Relaxed surfaces of Sc3PbO (Pm-3m)

Miller indices refer to the conventional cell with roughly a = 4.5 Å. A slab's termination, or an adsorbate's site, needn't be the most stable one. Unless it was free, the lattice is the bulk crystal's, which may come from another functional.

A (100) slab (4 O, 4 Pb and 12 Sc atoms), relaxed in r2SCAN+rVV10 with the first 10 atoms held:
20
Lattice="4.4465 0 0 0 4.4465 0 0 0 30.4627" pbc="T T F"
Pb 0 0 11.896
Sc 2.223 2.223 11.896
Sc 2.223 0 14.12
Sc 0 2.223 14.12
O 2.223 2.223 14.12
Pb 0 0 16.343
Sc 2.223 2.223 16.343
Sc 2.223 0 18.566
Sc 0 2.223 18.566
O 2.223 2.223 18.566
Pb 0 0 7.411
Sc 2.223 2.223 7.47
Sc 2.223 0 9.686
Sc 0 2.223 9.686
O 2.223 2.223 9.653
Pb 0 0 20.838
Sc 2.223 2.223 20.779
Sc 2.223 0 23.044
Sc 0 2.223 23.044
O 2.223 2.223 23.062

A (111) slab (6 O, 6 Pb and 18 Sc atoms), relaxed in r2SCAN+rVV10 with the first 10 atoms held:
30
Lattice="6.2883 0 0 3.1441 5.4458 0 0 0 29.0195" pbc="T T F"
O 3.144 1.815 12.584
Sc 1.572 0.908 13.868
Sc 4.716 0.908 13.868
Sc 3.144 3.631 13.868
Pb 6.288 3.631 13.868
O 0 0 15.152
Pb 3.144 1.815 16.435
Sc 6.288 1.815 16.435
Sc 4.716 4.538 16.435
Sc 7.86 4.538 16.435
O 0 0 7.882
Sc 6.288 1.85 8.623
Sc 4.746 4.521 8.623
Sc 7.831 4.521 8.623
Pb 3.144 1.815 8.657
O 6.288 3.631 9.975
Pb 0 0 11.263
Sc 4.72 2.725 11.306
Sc 7.857 2.725 11.306
Sc 6.288 5.442 11.306
O 6.288 3.631 17.701
Sc 4.723 2.727 18.991
Sc 7.853 2.727 18.991
Sc 6.288 5.438 18.991
Pb 0 0 19.092
O 3.144 1.815 20.248
Sc 1.623 0.937 21.617
Sc 4.665 0.937 21.617
Sc 3.144 3.571 21.617
Pb 6.288 3.631 21.696

A (311) slab (8 O, 8 Pb and 24 Sc atoms), relaxed in r2SCAN+rVV10 with the first 14 atoms held:
40
Lattice="6.2883 0 0 3.1441 10.4279 0 0 0 25.6253" pbc="T T F"
Sc 1.572 4.266 11.472
Sc 4.716 4.266 11.472
Sc 3.144 9.48 11.472
Pb 6.288 9.48 11.472
O 3.144 2.844 12.142
Sc 1.572 1.422 12.813
Sc 4.716 1.422 12.813
Pb 3.144 6.636 12.813
Sc 6.288 6.636 12.813
O 0 0 13.483
Sc 3.144 3.792 14.153
Pb 6.288 3.792 14.153
Sc 4.716 9.006 14.153
Sc 7.86 9.006 14.153
Pb 6.288 7.546 7.445
Sc 3.144 7.461 7.547
O 3.144 0.683 8.523
Sc 4.703 9.915 8.68
Sc 7.874 9.915 8.68
Pb 3.144 4.777 8.775
Sc 6.288 4.752 8.802
O 3.144 8.514 9.456
Sc 3.144 2.015 9.993
Pb 6.288 1.887 10.062
Sc 4.73 7.119 10.2
Sc 7.847 7.119 10.2
O 6.288 5.645 10.779
O 6.288 7.598 14.904
Sc 6.288 0.978 15.445
Pb 3.144 0.957 15.507
Sc 4.695 6.182 15.567
Sc 7.882 6.182 15.567
O 3.144 4.773 16.172
Sc 1.582 3.37 16.815
Sc 4.706 3.37 16.815
Sc 6.288 8.486 16.921
Pb 3.144 8.554 17.01
O 6.288 2.004 17.481
Sc 1.578 0.6 18.073
Sc 4.71 0.6 18.073

A (110) slab (10 O, 10 Pb and 30 Sc atoms), relaxed in r2SCAN+rVV10:
50
Lattice="6.2883 0 0 0 8.8929 0 0 0 30.6207" pbc="T T F"
Sc 1.687 6.67 7.529
Sc 4.601 6.67 7.529
Sc 3.144 0.12 8.943
Sc 3.144 4.326 8.943
Pb 0 4.465 8.92
Pb 0 8.875 8.92
O 3.144 6.67 9.131
O 3.144 2.223 9.206
Sc 1.513 2.223 10.533
Sc 4.775 2.223 10.533
Sc 1.562 6.67 10.624
Sc 4.726 6.67 10.624
Pb 3.144 0.012 12.141
O 0 2.223 12.139
Pb 3.144 4.434 12.141
Sc 0 0.001 12.171
Sc 0 4.445 12.171
O 0 6.67 12.195
Sc 1.563 2.223 13.738
Sc 4.725 2.223 13.738
Sc 1.58 6.67 13.745
Sc 4.708 6.67 13.745
Pb 0 0 15.31
Sc 3.144 0 15.31
O 3.144 2.223 15.299
Pb 0 4.446 15.31
Sc 3.144 4.446 15.31
O 3.144 6.67 15.322
Sc 1.58 2.223 16.876
Sc 4.708 2.223 16.876
Sc 1.563 6.67 16.883
Sc 4.725 6.67 16.883
O 0 2.223 18.426
Sc 0 4.448 18.45
Sc 0 8.892 18.45
Pb 3.144 4.459 18.48
O 0 6.67 18.481
Pb 3.144 8.881 18.48
Sc 1.562 2.223 19.997
Sc 4.726 2.223 19.997
Sc 1.513 6.67 20.087
Sc 4.775 6.67 20.087
O 3.144 6.67 21.414
O 3.144 2.223 21.489
Pb 0 0.018 21.7
Pb 0 4.428 21.7
Sc 3.144 4.567 21.678
Sc 3.144 8.773 21.678
Sc 1.687 2.223 23.092
Sc 4.601 2.223 23.092

A (111) slab (12 O, 12 Pb and 36 Sc atoms), relaxed in r2SCAN+rVV10:
60
Lattice="6.2883 0 0 0 10.8916 0 0 0 30.303" pbc="T T F"
O 0 0 7.882
Sc 1.602 0.914 8.632
Sc 4.686 0.914 8.632
Pb 0 3.657 8.619
Pb 3.144 9.05 8.646
Sc 3.144 3.57 8.679
Sc 1.517 6.391 8.671
Sc 4.771 6.391 8.671
Sc 0 9.054 8.657
O 3.144 1.811 9.995
O 0 7.27 10.034
Pb 3.144 5.443 11.194
Pb 0 0.007 11.275
Sc 1.57 2.721 11.309
Sc 4.718 2.721 11.309
Sc 0 5.443 11.314
Sc 1.575 8.175 11.314
Sc 4.713 8.175 11.314
Sc 3.144 10.887 11.301
O 0 3.631 12.601
O 3.144 9.079 12.604
Sc 0 1.812 13.871
Pb 3.144 1.815 13.864
Sc 1.578 4.543 13.858
Sc 4.71 4.543 13.858
Pb 0 7.261 13.871
Sc 3.144 7.251 13.857
Sc 1.566 9.987 13.871
Sc 4.722 9.987 13.871
O 3.144 5.443 15.142
O 0 0.003 15.161
Sc 1.566 0.903 16.445
Sc 4.722 0.903 16.445
Pb 0 3.63 16.439
Sc 3.144 3.634 16.432
Sc 1.578 6.351 16.432
Sc 4.71 6.351 16.432
Sc 0 9.086 16.446
Pb 3.144 9.076 16.432
O 3.144 1.815 17.702
O 0 7.258 17.699
Sc 3.144 0.003 18.989
Sc 1.574 2.725 18.994
Sc 4.714 2.725 18.994
Pb 3.144 5.438 19.028
Sc 0 5.45 19.002
Sc 1.569 8.162 18.989
Sc 4.719 8.162 18.989
Pb 0 0.003 19.109
O 0 3.634 20.308
O 3.144 9.067 20.269
Sc 0 1.875 21.624
Sc 3.144 7.283 21.646
Sc 1.627 9.947 21.632
Sc 4.661 9.947 21.632
Pb 3.144 1.789 21.684
Sc 1.542 4.532 21.671
Sc 4.746 4.532 21.671
Pb 0 7.288 21.657
O 3.144 5.446 22.421

A (310) slab (16 O, 16 Pb and 48 Sc atoms), relaxed in r2SCAN+rVV10:
80
Lattice="8.8929 0 0 0 14.061 0 0 0 26.1488" pbc="T T F"
Pb 0.017 5.53 7.507
Sc 0.002 12.543 7.573
O 1.945 12.403 7.765
Sc 2.382 10.49 8.184
Sc 6.52 10.458 8.18
Sc 2.112 3.404 8.261
Sc 6.794 3.414 8.257
Sc 0.019 8.444 8.658
Pb 8.883 1.351 8.826
Pb 4.469 1.588 8.817
Sc 4.457 8.351 8.939
O 6.714 8.44 8.897
O 2.228 8.46 8.898
Sc 2.169 6.328 9.428
Sc 6.75 6.325 9.419
Sc 2.428 13.547 9.37
Sc 6.489 13.533 9.452
O 2.244 4.242 10.236
O 6.675 4.241 10.237
Pb 4.466 11.247 10.226
Pb 8.835 11.176 10.249
Sc 4.46 4.305 10.253
Sc 0.013 4.218 10.38
Sc 6.662 9.041 11.044
Sc 2.223 9.054 11.038
Sc 6.687 2.146 11.083
Sc 2.239 2.153 11.084
Pb 0.004 7.054 11.641
Sc 0.017 14.02 11.625
O 2.246 14.037 11.555
O 6.68 14.024 11.607
Sc 4.455 0.034 11.734
Pb 4.455 7.035 11.689
Sc 2.244 11.916 12.221
Sc 2.232 5.065 12.343
Sc 6.63 11.908 12.274
Sc 6.684 5.065 12.352
Pb 0.015 2.763 13.094
Pb 4.461 2.862 13.054
Sc 4.437 9.812 13.066
O 6.662 9.829 13.08
O 2.216 9.857 13.069
Sc 8.884 9.874 13.083
Sc 2.238 0.56 13.796
Sc 6.678 0.56 13.806
Sc 2.183 7.777 13.874
Sc 6.69 7.769 13.928
Sc 0.008 5.59 14.415
O 2.234 5.661 14.541
Sc 4.463 5.665 14.524
Pb 4.451 12.631 14.508
Pb 0.008 12.65 14.46
O 6.692 5.648 14.594
Sc 2.241 3.478 15.066
Sc 6.685 3.471 15.064
Sc 2.215 10.645 15.105
Sc 6.67 10.631 15.111
Sc 4.46 1.407 15.769
Sc 0.014 1.32 15.896
O 2.228 1.383 15.912
O 6.691 1.382 15.913
Pb 0.019 8.438 15.922
Pb 4.388 8.51 15.9
Sc 2.042 6.153 16.697
Sc 2.303 13.361 16.729
Sc 6.615 13.357 16.721
Sc 6.874 6.139 16.779
Sc 0.01 11.335 17.209
Pb 0.022 4.036 17.332
Pb 4.437 4.274 17.323
O 2.268 11.246 17.252
O 6.675 11.225 17.25
Sc 4.465 11.241 17.49
Sc 2.348 2.21 17.892
Sc 6.559 2.221 17.887
Sc 2.074 9.228 17.969
Sc 6.829 9.195 17.965
O 6.391 7.283 18.384
Pb 4.463 0.094 18.641
Sc 4.448 7.142 18.576

A (211) slab (6 O, 6 Pb and 18 Sc atoms), relaxed in r2SCAN+rVV10 with the first 10 atoms held:
30
Lattice="6.2883 0 0 0 7.7015 0 0 0 24.884" pbc="T T F"
Sc 1.572 2.567 11.081
Sc 4.716 2.567 11.081
O 0 1.284 11.988
Pb 0 5.134 11.988
Sc 3.144 5.134 11.988
Sc 1.572 0 12.896
Sc 4.716 0 12.896
Sc 0 2.567 13.803
Pb 3.144 2.567 13.803
O 3.144 6.418 13.803
Sc 1.545 7.667 7.513
Sc 4.743 7.667 7.513
Pb 0 2.554 8.202
Sc 3.144 2.629 8.26
O 0 6.399 8.431
Sc 1.547 5.095 9.241
Sc 4.741 5.095 9.241
Pb 3.144 0.01 10.13
O 3.144 3.82 10.117
Sc 0 7.697 10.223
Sc 1.573 5.109 14.652
Sc 4.715 5.109 14.652
O 0 3.858 15.629
Pb 0 7.696 15.658
Sc 3.144 7.581 15.771
Sc 1.555 2.584 16.62
Sc 4.733 2.584 16.62
O 3.144 1.444 16.983
Sc 0 5.179 17.345
Pb 3.144 5.071 17.467

A (211) slab (12 O, 12 Pb and 36 Sc atoms), relaxed in r2SCAN+rVV10:
60
Lattice="6.2883 0 0 0 15.403 0 0 0 25.7916" pbc="T T F"
Sc 1.519 15.362 7.499
Sc 4.77 15.362 7.499
Pb 0 2.548 8.265
Sc 3.144 2.586 8.343
Pb 0 10.415 8.256
Sc 3.144 10.245 8.423
O 0 14.162 8.537
O 0 6.234 8.725
Sc 1.59 5.116 9.16
Sc 4.698 5.116 9.16
Sc 1.564 12.828 9.262
Sc 4.724 12.828 9.262
Sc 0 7.852 9.871
Pb 3.144 7.712 10.047
O 3.144 11.531 10.137
Pb 3.144 0.032 10.186
O 3.144 3.853 10.153
Sc 0 0.046 10.282
Sc 1.568 2.586 11.133
Sc 4.72 2.586 11.133
Sc 1.561 10.316 11.105
Sc 4.728 10.316 11.105
Pb 0 5.116 11.948
Sc 3.144 5.163 11.945
O 0 8.947 11.852
Pb 0 12.845 12.017
Sc 3.144 12.89 11.994
O 0 1.273 12.061
Sc 1.561 7.693 12.789
Sc 4.728 7.693 12.789
Sc 1.584 0.009 13.003
Sc 4.705 0.009 13.003
O 3.144 6.428 13.731
Sc 0 2.538 13.847
Pb 3.144 2.586 13.843
Sc 0 10.215 13.797
Pb 3.144 10.26 13.775
O 3.144 14.158 13.939
Sc 1.576 5.116 14.659
Sc 4.713 5.116 14.659
Sc 1.583 12.789 14.686
Sc 4.705 12.789 14.686
Sc 3.144 7.656 15.509
O 0 3.849 15.639
Pb 0 7.67 15.606
O 0 11.573 15.655
Pb 0 15.392 15.744
Sc 3.144 15.253 15.921
Sc 1.58 10.276 16.53
Sc 4.708 10.276 16.53
Sc 1.554 2.585 16.631
Sc 4.735 2.585 16.631
O 3.144 1.467 17.067
O 3.144 8.943 17.255
Sc 0 5.115 17.448
Sc 0 12.859 17.369
Pb 3.144 5.153 17.526
Pb 3.144 12.69 17.536
Sc 1.626 7.742 18.292
Sc 4.663 7.742 18.292

A (311) slab (16 O, 16 Pb and 48 Sc atoms), relaxed in r2SCAN+rVV10:
80
Lattice="10.8916 0 0 -3.6305 12.0411 0 0 0 25.6253" pbc="T T F"
O 5.153 11.405 7.805
Pb 1.952 0.593 8.046
Pb 0.097 6.593 8.066
Sc 7.237 0.535 8.233
Sc 0.841 3.539 8.19
Sc 6.346 3.538 8.192
Sc 5.425 6.577 8.192
Sc -0.977 9.555 8.184
Sc 4.507 9.575 8.234
O 5.479 1.668 8.875
O 3.666 7.656 8.873
Sc 6.554 11.827 9.195
Sc 8.337 5.798 9.305
Sc 3.632 2.739 9.414
Pb 9.063 2.756 9.356
Sc 2.716 5.747 9.416
Sc 1.796 8.736 9.405
Pb 7.257 8.732 9.354
Sc 0.891 11.772 9.402
O 1.795 3.828 10.09
O -0.018 9.843 10.077
Sc 0.941 1.917 10.833
Sc 0.018 4.938 10.843
Pb 5.463 4.931 10.774
Sc -0.888 7.94 10.841
Sc -1.786 10.96 10.83
Sc 6.353 1.909 10.887
Sc 4.53 7.94 10.886
Pb 3.588 10.934 10.859
O 7.239 12.033 11.331
O 9.048 6.013 11.412
Pb 3.647 1.096 12.135
Sc 9.093 1.096 12.065
Sc 2.74 4.108 12.143
Sc 8.177 4.103 12.102
Pb 1.825 7.121 12.138
Sc 7.266 7.12 12.099
Sc 6.365 10.134 12.063
Sc 0.906 10.127 12.166
O 7.263 2.184 12.815
O 5.444 8.215 12.811
Sc 0.91 0.272 13.459
Pb -0.01 3.278 13.488
Sc 5.441 3.279 13.526
Sc -0.925 6.291 13.482
Sc 4.529 6.296 13.523
Pb -1.832 9.303 13.49
Sc 6.342 0.265 13.563
Sc 3.614 9.303 13.56
O 3.659 4.386 14.213
O 1.837 10.407 14.294
Sc 8.177 2.459 14.739
Sc 6.354 8.49 14.738
Sc 2.703 2.459 14.784
Sc 1.797 5.461 14.782
Sc 0.874 8.482 14.793
Sc -0.029 11.481 14.795
Pb 5.488 11.506 14.767
Pb 7.244 5.468 14.851
O 1.833 0.556 15.548
O 0.02 6.571 15.535
Sc 0.019 1.664 16.22
Sc -0.901 4.653 16.21
Sc -1.816 7.66 16.211
Sc -2.706 10.669 16.223
Pb 5.45 1.667 16.271
Sc 4.37 4.601 16.32
Pb 3.643 7.643 16.269
Sc 2.523 10.614 16.43
O 7.228 8.731 16.75
O 9.041 2.743 16.752
Sc 2.792 0.844 17.441
Sc 8.2 0.824 17.391
Sc 7.282 3.822 17.433
Sc 0.974 6.86 17.435
Sc 6.361 6.861 17.433
Sc 5.47 9.864 17.392
Pb 1.718 3.806 17.559
Pb -0.137 9.807 17.579
O 3.923 11.035 17.821

A (311) slab (8 O, 8 Pb and 24 Sc atoms), relaxed in r2SCAN+rVV10 with the first 15 atoms held:
40
Lattice="6.2883 0 0 3.1441 10.4279 0 0 0 24.955" pbc="T T F"
O 6.288 5.688 10.802
Sc 1.572 4.266 11.472
Sc 4.716 4.266 11.472
Sc 3.144 9.48 11.472
Pb 6.288 9.48 11.472
O 3.144 2.844 12.142
Sc 1.572 1.422 12.813
Sc 4.716 1.422 12.813
Pb 3.144 6.636 12.813
Sc 6.288 6.636 12.813
O 0 0 13.483
Sc 3.144 3.792 14.153
Pb 6.288 3.792 14.153
Sc 4.716 9.006 14.153
Sc 7.86 9.006 14.153
Pb 6.288 7.653 7.423
Sc 1.602 2.35 7.499
Sc 4.686 2.35 7.499
Sc 3.144 7.5 7.527
O 3.144 0.941 8.217
Pb 3.144 4.73 8.714
Sc 6.288 4.885 8.692
Sc 4.723 9.938 8.734
Sc 7.854 9.938 8.734
O 3.144 8.513 9.417
Pb 6.288 1.914 10.087
Sc 3.144 1.919 10.181
Sc 4.719 7.127 10.179
Sc 7.858 7.127 10.179
O 6.288 7.611 14.882
Pb 3.144 0.97 15.559
Sc 4.708 6.18 15.561
Sc 7.868 6.18 15.561
Sc 6.288 0.808 15.676
O 3.144 4.715 16.162
Sc 1.582 3.349 16.794
Sc 4.706 3.349 16.794
Sc 6.288 8.622 16.775
Pb 3.144 8.442 16.894
O 6.288 2.2 17.148

A (221) slab (14 O, 14 Pb and 42 Sc atoms), relaxed in r2SCAN+rVV10:
70
Lattice="6.2883 0 0 0 18.8648 0 0 0 25.2751" pbc="T T F"
Pb 3.144 17.786 7.422
Sc 0 18.078 7.403
Sc 1.626 15.228 8.147
Sc 4.662 15.228 8.147
Sc 1.467 5.787 8.275
Sc 4.821 5.787 8.275
O 0 1.009 8.405
O 3.144 10.561 8.575
Pb 0 12.586 8.738
Sc 0 3.106 8.823
Sc 3.144 12.557 8.822
Pb 3.144 3.227 8.854
Sc 1.539 9.851 9.51
Sc 4.75 9.851 9.51
O 3.144 14.659 9.648
Sc 1.638 0.584 9.658
Sc 4.651 0.584 9.658
O 0 5.177 9.765
Pb 0 16.775 10.3
Pb 3.144 7.303 10.411
Sc 3.144 16.777 10.451
Sc 0 7.293 10.572
O 0 9.451 11.05
Sc 1.569 14.155 11.122
Sc 4.719 14.155 11.122
O 3.144 0.019 11.172
Sc 1.574 4.68 11.213
Sc 4.715 4.68 11.213
Sc 0 11.521 11.814
Pb 3.144 11.52 11.815
Pb 0 2.089 11.893
Sc 3.144 2.098 11.942
Sc 1.572 8.908 12.638
Sc 4.716 8.908 12.638
O 0 13.617 12.583
Sc 1.572 18.341 12.638
Sc 4.716 18.341 12.638
O 3.144 4.2 12.692
Sc 0 15.719 13.333
Pb 3.144 15.727 13.383
Pb 0 6.296 13.46
Sc 3.144 6.296 13.461
Sc 1.57 13.137 14.062
Sc 4.718 13.137 14.062
O 0 17.798 14.103
Sc 1.575 3.661 14.153
Sc 4.713 3.661 14.153
O 3.144 8.366 14.225
Sc 3.144 10.524 14.703
Sc 0 1.04 14.824
Pb 0 10.514 14.864
Pb 3.144 1.042 14.975
O 3.144 12.64 15.51
O 0 3.157 15.628
Sc 1.506 17.232 15.617
Sc 4.782 17.232 15.617
Sc 1.605 7.966 15.766
Sc 4.683 7.966 15.766
Pb 0 14.59 16.421
Pb 3.144 5.231 16.537
Sc 0 5.26 16.453
Sc 3.144 14.711 16.452
O 0 7.256 16.701
O 3.144 16.808 16.87
Sc 1.677 12.03 17
Sc 4.611 12.03 17
Sc 1.518 2.589 17.128
Sc 4.77 2.589 17.128
Pb 0 0.03 17.854
Sc 3.144 18.603 17.872

A (221) slab (7 O, 7 Pb and 21 Sc atoms), relaxed in r2SCAN+rVV10 with the first 12 atoms held:
35
Lattice="6.2883 0 0 3.1441 9.4324 0 0 0 25.2751" pbc="T T F"
Pb 3.144 7.336 11.155
Sc 6.288 7.336 11.155
O 3.144 0 11.896
Sc 1.572 4.716 11.896
Sc 4.716 4.716 11.896
Sc 3.144 2.096 12.638
Pb 6.288 2.096 12.638
O 3.144 4.192 13.379
Sc 4.716 8.908 13.379
Sc 7.86 8.908 13.379
Sc 3.144 6.288 14.12
Pb 6.288 6.288 14.12
Sc 1.47 1.652 7.51
Sc 4.818 1.652 7.51
Sc 3.144 8.436 8.118
Pb 6.288 8.417 8.054
Sc 4.769 5.727 8.841
Sc 7.808 5.727 8.841
O 6.288 1.046 9.017
Pb 3.144 3.169 9.599
Sc 6.288 3.144 9.801
Sc 1.586 0.514 10.429
Sc 4.702 0.514 10.429
O 6.288 5.287 10.394
Sc 1.631 3.657 14.909
Sc 4.657 3.657 14.909
O 3.144 8.437 14.903
Pb 3.144 1.029 15.708
Sc 6.288 1.099 15.745
O 6.288 3.212 16.12
Sc 4.683 7.842 16.431
Sc 7.893 7.842 16.431
Pb 3.144 5.234 17.11
Sc 6.288 5.083 17.178
O 6.288 7.061 17.342
